Relaxed structures: amorphous Zn43In30Ga27 oxide

A learned potential made each cell by melting and quenching, and DFT then relaxed it at 0 K.

A cell of the glass, with its volume free (Ga12In14O58Zn19), relaxed in r2SCAN+rVV10:
103
Lattice="10.8422 0 0 0 10.8422 0 0 0 10.8422" pbc="T T T"
O 7.723 6.033 0.394
O 5.36 8.113 0.373
O 0.234 1.768 0.484
Zn 1.622 5.484 0.507
O 3.682 1.804 0.569
O 4.717 4.764 0.702
O 0.003 9.502 0.711
Ga 6.223 9.717 0.721
In 9.03 2.795 0.802
O 7.983 9.216 0.936
O 2.372 7.27 1.287
O 8.062 1.107 1.516
O 10.228 6.485 1.61
O 2.037 4.108 1.775
O 6.905 3.558 1.945
In 4.428 7.058 1.912
In 8.307 7.449 2.026
In 9.442 10.517 1.989
Ga 4.021 0.891 2.125
O 5.457 10.56 2.197
In 1.071 2.253 2.365
Zn 4.876 3.875 2.44
O 10.037 3.488 2.523
In 0.708 7.944 2.558
Zn 6.841 1.77 2.903
Zn 7.178 5.099 2.854
O 6.389 6.907 2.899
O 2.468 0.834 3.064
O 10.52 0.871 3.315
O 4.869 2.173 3.299
Ga 10.212 5.169 3.281
O 9.481 8.812 3.27
O 4.042 5.429 3.441
Ga 2.282 4.877 3.461
O 8.601 5.961 3.743
O 4.09 8.239 3.652
O 0.947 6.104 3.765
Zn 5.542 9.616 3.871
O 1.374 9.132 4.08
O 1.994 3.293 4.349
Zn 9.632 2.33 4.405
O 7.833 1.662 4.569
Zn 3.437 1.626 4.666
Zn 0.504 10.747 4.818
Zn 4.484 6.671 4.93
Zn 7.231 7.137 4.861
O 10.274 4.178 5.041
Ga 2.998 9.192 4.974
O 6.868 9.145 5.144
Zn 8.851 9.211 5.107
O 4.264 10.645 5.109
O 0.131 1.585 5.879
Ga 1.027 3.191 5.963
O 6.032 6.195 6.022
O 8.849 7.407 6.04
Ga 7.273 1.895 6.27
O 3.974 8.157 6.273
In 10.114 5.758 6.378
O 10.025 9.926 6.449
O 1.841 10.048 6.398
O 2.836 2.158 6.505
O 6.202 3.372 6.512
O 0.804 7.073 6.917
In 5.354 9.792 6.866
O 3.513 5.211 6.961
Ga 0.562 8.86 7.148
O 6.568 0.547 7.3
Zn 6.963 4.991 7.269
In 4.328 3.38 7.355
Ga 2.36 0.618 7.478
O 8.669 2.132 7.516
O 0.621 4.218 7.461
Zn 10.133 0.782 7.58
Zn 8.039 7.799 7.68
In 4.77 6.817 7.767
O 8.738 5.429 7.963
O 6.268 8.324 8.213
O 3.878 10.738 8.193
In 1.882 5.747 8.254
Zn 8.976 3.628 8.62
O 1.069 1.22 8.679
O 6.014 5.52 8.962
O 0.642 9.248 8.977
O 3.261 7.103 9.105
In 7.368 1.06 9.176
O 4.556 2.49 9.187
O 9.203 0.109 9.336
O 8.839 7.878 9.441
Zn 0.793 2.941 9.619
O 2.279 4.186 9.817
Ga 4.139 0.609 9.891
Ga 9.82 9.341 9.938
O 7.597 2.971 10.02
O 0.776 6.546 9.953
Zn 6.599 7.215 9.996
O 5.891 0.092 10.25
O 10.078 4.027 10.203
In 9.623 6.089 10.266
In 2.175 8.359 10.257
Zn 1.103 0.246 10.533
Ga 3.775 3.484 10.59
Zn 6.508 4.484 10.66
O 2.856 10.28 10.765

A cell of the glass, with its volume free (Ga12In12O55Zn19), relaxed in r2SCAN+rVV10:
98
Lattice="10.6903 0 0 0 10.6903 0 0 0 10.6903" pbc="T T T"
O 0.782 0.522 0.026
O 9.496 3.304 0.014
Ga 2.198 1.792 0.198
O 3.839 0.991 0.413
O 0.644 8.311 0.385
Zn 0.293 4.584 0.536
O 4.334 3.895 0.58
O 2.049 5.537 0.713
Ga 4.73 10.173 0.876
Zn 5.363 5.538 1.096
In 2.728 7.498 1.124
O 6.911 2.363 1.249
Ga 7.695 0.704 1.316
O 1.351 2.915 1.471
Zn 8.095 3.943 1.484
Zn 8.165 7.16 1.453
O 9.721 5.593 1.72
O 7.05 5.533 1.924
In 0.171 9.719 1.861
O 6.261 10.442 1.893
O 4.219 8.835 2.025
O 9.326 0.444 2.053
In 2.801 4.29 2.319
Zn 10.53 1.944 2.458
O 4.062 6.031 2.646
Zn 0.233 6.808 2.635
O 9.569 8.233 2.699
O 1.695 8.027 2.913
O 6.976 8.011 2.859
O 9.009 3.043 3.011
O 1.126 0.488 3.088
Ga 5.642 9.343 3.384
Zn 9.915 4.607 3.58
O 1.071 5.189 3.573
In 6.26 6.231 3.8
Zn 2.808 1.138 3.961
O 4.533 0.16 4.114
O 3.039 3.134 4.064
Ga 8.414 8.477 4.141
In 3.126 7.327 4.221
O 6.216 4.221 4.343
Zn 7.712 2.941 4.502
O 5.074 7.891 4.706
Zn 0.296 0.073 4.842
O 7.092 9.705 4.82
O 7.922 6.916 5.141
O 9.501 1.335 5.216
Zn 1.755 4.415 5.152
O 9.813 9.248 5.343
O 9.092 4.257 5.423
In 4.575 3.896 5.513
O 3.313 5.596 5.503
O 1.919 0.641 5.724
Ga 5.205 0.847 5.679
O 6.863 1.699 5.921
O 2.316 8.159 6.085
In 8.326 10.668 6.234
Ga 8.858 5.881 6.312
Zn 6.087 8.627 6.362
O 4.088 2.125 6.501
O 10.676 6.281 6.519
Zn 0.337 8.218 6.488
Zn 3.003 9.892 6.503
In 9.959 2.729 6.628
O 1.122 3.752 6.849
O 4.934 10.166 6.894
Zn 3.392 6.759 7.059
O 5.555 4.34 7.294
In 2.176 1.891 7.523
Zn 6.602 2.749 7.646
O 7.589 9.374 7.644
O 5.132 7.456 7.703
O 0.101 1.241 7.913
Ga 0.848 5.373 7.894
O 8.151 5.758 8
O 8.557 2.871 8.162
O 0.038 8.584 8.345
O 2.793 0.036 8.363
O 2.491 5.862 8.47
In 6.158 5.748 8.593
Zn 4.69 0.368 8.716
O 5.762 1.844 9.11
Ga 8.701 4.388 9.288
O 2.253 2.903 9.398
O 10.395 5.408 9.377
Ga 4.667 8.099 9.388
In 1.392 9.617 9.439
Ga 7.579 9.364 9.48
In 9.784 1.501 9.685
Zn 10.033 7.408 9.74
Zn 3.078 4.66 9.876
O 5.681 9.575 9.9
O 6.933 4.365 10.019
O 3.143 8.682 10.144
O 8.241 0.224 10.221
O 4.91 6.462 10.172
O 8.197 7.821 10.291
Ga 5.744 2.847 10.619

A cell of the glass, with its volume free (Ga12In14O58Zn19), relaxed in r2SCAN+rVV10:
103
Lattice="10.7322 0 0 0 10.7322 0 0 0 10.7322" pbc="T T T"
O 3.072 5.941 0.089
O 1.133 8.323 0.416
O 4.183 8.828 0.434
O 2.202 0.46 0.488
In 9.959 3.746 0.888
Ga 6.078 9.672 0.897
Zn 1.448 6.416 1.013
In 9.834 9.082 0.997
In 4.672 6.82 1.142
Ga 2.534 9.512 1.09
O 8.046 10.345 1.086
Zn 2.645 2.199 1.176
O 5.544 0.667 1.301
In 7.952 6.346 1.361
O 8.725 2.139 1.478
Zn 5.411 3.658 1.777
O 6.498 8.139 1.873
O 0.78 2.773 2.05
O 6.184 5.459 2.054
O 3.539 3.336 2.417
In 7.183 1.081 2.617
O 10.637 10.267 2.552
Zn 10.301 1.391 2.657
O 9.174 5.034 2.65
O 9.018 7.745 2.746
O 1.02 5.88 2.8
O 2.661 9.248 2.872
O 3.992 6.591 3.138
O 6.403 2.89 3.309
In 1.647 4.049 3.538
Ga 7.475 8.574 3.494
Ga 10.212 6.574 3.716
Zn 2.479 7.436 3.851
O 8.916 1.551 4.05
O 6.979 10.246 3.97
Zn 4.385 2.605 4.063
In 8.48 3.598 4.12
In 5.655 5.761 4.095
Ga 0.141 9.61 4.24
Zn 3.118 10.459 4.187
O 0.709 7.906 4.359
O 4.483 0.822 4.721
O 6.531 7.578 4.767
O 10.552 3.685 4.946
O 2.437 2.83 5.014
O 4.668 4.314 5.239
O 7.295 4.889 5.189
O 9.251 9.363 5.18
O 1.313 10.702 5.261
O 2.12 5.691 5.561
O 9.639 6.499 5.561
In 8.14 0.409 5.676
O 3.27 8.764 5.708
In 5.369 8.82 5.919
In 0.834 1.976 6.154
Zn 5.225 1.334 6.415
Ga 3.133 4.13 6.369
O 7.262 2.206 6.518
Zn 6.098 3.727 6.462
In 0.274 5.114 6.511
Ga 9.496 8.166 6.641
O 6.258 10.49 6.631
Zn 8.096 5.502 6.79
Zn 2.715 7.056 6.903
Ga 1.991 9.766 6.893
O 9.792 1.194 6.989
O 4.205 2.732 7.295
O 1.538 3.619 7.439
O 0.348 8.917 7.437
O 1.861 0.717 7.82
O 9.443 4.395 7.84
O 3.48 5.459 7.828
O 5.589 7.924 7.796
O 8.402 9.414 7.772
O 6.535 4.848 8.004
O 8.803 6.879 7.977
Zn 8.785 2.574 8.069
Zn 10.023 10.441 8.205
O 2.783 8.617 8.269
Zn 5.084 6.194 8.406
O 0.762 6.291 8.36
Zn 6.907 10.721 8.398
Ga 3.274 1.747 8.554
O 4.597 0.542 8.979
In 7.429 7.923 9.104
Zn 1.149 8.049 9.192
Zn 4.412 9.247 9.164
In 2.111 4.736 9.334
Ga 9.777 5.738 9.261
O 7.546 1.514 9.375
Ga 6.697 4.593 9.825
O 6.353 9.496 9.819
O 10.098 2.365 9.918
O 2.519 2.745 9.941
Zn 0.922 1.216 9.974
O 10.17 10.481 10.121
O 6.109 6.416 10.177
Zn 5.663 1.545 10.283
O 8.414 4.859 10.472
O 5.591 3.42 10.622
O 0.334 5.178 10.603
O 9.001 7.468 10.597
Ga 8.827 1.044 10.66

A cell of the glass, with its volume free (Ga13In13O58Zn19), relaxed in r2SCAN+rVV10:
103
Lattice="10.8687 0 0 0 10.8687 0 0 0 10.8687" pbc="T T T"
O 3.804 4.774 0.232
O 8.924 9.551 0.422
O 0.551 0.271 0.575
O 3.396 1.715 0.615
In 1.834 7.925 0.638
Ga 0.079 2.037 0.685
In 9.768 5.268 0.692
O 8.422 3.663 0.786
Zn 7.377 10.767 0.928
Zn 4.737 9.033 1.001
O 2.942 9.688 1.232
In 1.839 4.806 1.258
O 5.74 3.188 1.352
O 8.307 6.673 1.687
Ga 4.72 4.626 1.858
Zn 10.195 10.178 1.918
O 0.405 8.555 2.049
O 1.163 2.52 2.188
Ga 7.445 2.913 2.172
O 7.705 1.112 2.335
Ga 3.054 2.035 2.387
O 2.53 6.605 2.37
O 10.767 5.512 2.503
O 5.534 8.675 2.702
O 3.297 3.885 2.801
O 5.381 6.003 2.787
Zn 1.959 9.868 2.846
Ga 7.178 5.993 3.045
In 9.809 7.49 3.029
O 7.346 4.212 3.446
O 8.83 9.643 3.439
O 0.455 0.052 3.483
In 4.064 7.449 3.728
O 3.708 1.155 3.83
Zn 1.234 5.862 3.919
O 9.275 2.303 4.044
Ga 8.464 0.609 4.091
In 0.462 2.102 4.162
O 8.053 7.056 4.271
In 6.856 8.996 4.283
O 2.813 9.094 4.397
O 6.806 0.165 4.838
O 1.137 4.043 4.766
Zn 3.078 4.099 4.847
O 10.823 7.658 4.913
Zn 10.727 9.714 4.918
Zn 8.326 3.736 5.037
O 2.814 6.162 5.191
In 5.33 1.573 5.312
O 5.427 7.812 5.324
Zn 2.83 10.867 5.405
O 9.513 0.173 5.736
Zn 1.863 7.973 5.658
O 1.529 1.482 5.827
O 4.375 3.382 5.947
O 9.433 4.88 6.024
O 6.973 2.808 6.157
In 9.072 6.856 6.207
Zn 0.19 4.027 6.463
O 7.84 8.624 6.516
O 1.157 9.88 6.545
O 4.29 0.392 6.67
Ga 6.167 7.584 6.958
Ga 8.592 10.201 7.09
Ga 0.457 0.811 7.212
Zn 2.762 5.753 7.238
O 7.085 5.997 7.194
Zn 8.38 2.285 7.397
O 10.294 2.426 7.496
In 5.688 4.022 7.454
O 2.249 7.651 7.549
O 10.334 7.448 7.758
O 7.572 0.52 8.01
O 1.204 4.78 7.98
Ga 0.617 8.837 8.032
Zn 3.443 1.425 8.056
O 4.464 5.658 8.163
O 10.147 10.286 8.207
O 5.519 8.666 8.253
O 1.606 1.327 8.725
In 3.487 8.781 8.749
O 7.562 3.574 8.767
O 4.682 2.73 8.888
Zn 0.856 3.101 8.933
Zn 7.683 5.506 8.989
Zn 0.17 6.159 8.979
In 5.961 10.634 8.999
O 3.938 10.72 9.402
O 1.471 9.151 9.666
O 9.132 6.353 9.905
Ga 4.611 6.057 9.978
Zn 10.058 10.576 10.071
Ga 7.96 2.532 10.219
O 6.405 6.221 10.337
O 9.477 1.562 10.436
O 6.526 1.336 10.51
O 3.793 7.63 10.515
Zn 2.36 0.136 10.608
Ga 4.909 2.396 10.681
O 0.447 3.683 10.789
O 0.886 6.221 10.782
O 6.321 9.442 10.818
In 7.711 7.815 10.867

A cell of the glass, with its volume free (Ga12In14O58Zn19), relaxed in r2SCAN+rVV10:
103
Lattice="10.9392 0 0 0 10.9392 0 0 0 10.9392" pbc="T T T"
O 8.086 5.898 0.096
O 1.817 7.457 0.055
Ga 0.097 8.204 0.072
Zn 3.383 1.242 0.297
Ga 6.499 2.146 0.448
O 2.577 4.837 0.355
O 5.096 5.713 0.589
In 1.235 3.372 0.955
O 0.182 9.845 1.041
Zn 9.134 10.695 1.04
Ga 4.131 4.106 1.129
O 4.725 8.884 1.107
O 7.945 9.165 1.084
Zn 9.585 5.273 1.198
Zn 6.831 5.067 1.302
O 5.97 0.527 1.495
O 10.368 7.109 1.547
O 3.101 2.589 1.716
O 2.966 0.004 1.906
O 6.733 3.27 1.917
Zn 1.499 6.713 1.933
Zn 5.068 7.158 2.032
Ga 4.686 10.402 2.336
O 9.194 1.169 2.351
O 6.959 6.659 2.47
In 8.704 7.994 2.65
O 0.756 2.595 2.887
Ga 0.683 9.559 2.865
O 4.613 4.419 2.963
O 1.575 5.191 3.031
Ga 2.411 1.435 3.054
O 9.189 4.558 3.063
O 1.891 8.25 3.078
In 8.121 2.697 3.336
Ga 10.561 1.234 3.56
O 9.927 9.412 3.583
O 1.096 0.177 3.827
O 4.402 7.185 3.909
Zn 7.538 5.66 3.987
O 4.751 9.893 4.073
Zn 4.983 2.972 4.218
In 3.35 5.41 4.238
In 0.104 4.31 4.263
Zn 3.169 8.721 4.427
O 3.418 1.828 4.537
O 8.079 7.514 4.632
O 6.668 2.232 4.667
O 9.961 2.305 4.966
In 6.133 8.524 4.955
O 7.442 10.123 5.143
Zn 9.152 9.223 5.417
O 10.509 5.853 5.55
O 2.029 4.69 5.718
O 7.519 4.898 5.688
O 4.655 4.251 5.939
In 3.22 0.616 6.186
In 6.893 0.873 6.19
O 2.768 9.501 6.173
In 8.809 6.279 6.595
O 5.153 7.675 6.568
Zn 10.379 1.312 6.654
Zn 0.955 6.044 6.817
O 10.468 9.395 6.841
Ga 6.258 4.331 6.888
O 5.077 0.389 7.081
O 1.257 0.631 7.087
Ga 3.151 4.175 7.136
O 8.108 8.087 7.169
O 8.65 0.537 7.354
Ga 1.279 9.491 7.377
Ga 3.627 7.489 7.551
O 1.787 7.577 7.579
O 6.645 2.689 7.693
O 3.237 2.468 7.85
Zn 6.397 7.748 8.06
O 3.615 5.626 8.234
O 9.172 5.101 8.272
O 6.382 5.605 8.334
O 10.46 2.457 8.385
O 1.226 4.772 8.368
In 9.048 9.542 8.426
Zn 1.484 1.942 8.573
In 5.037 1.637 8.776
Ga 10.552 4.211 9.019
In 8.513 1.759 9.068
O 4.393 7.904 9.226
O 1.475 9.739 9.291
O 7.137 8.89 9.429
Zn 7.709 4.769 9.495
Zn 2.128 5.848 9.726
Zn 4.948 5.964 9.662
O 9.871 8.036 9.673
O 6.737 0.893 9.891
O 9.501 0.094 10.042
O 4.203 10.891 10.044
Zn 0.487 0.117 10.338
In 3.158 9.081 10.436
O 1.535 1.72 10.515
O 7.931 3.131 10.477
Zn 8.169 7.717 10.612
O 4.868 2.852 10.68
In 6.168 10.029 10.823
O 10.651 4.298 10.88
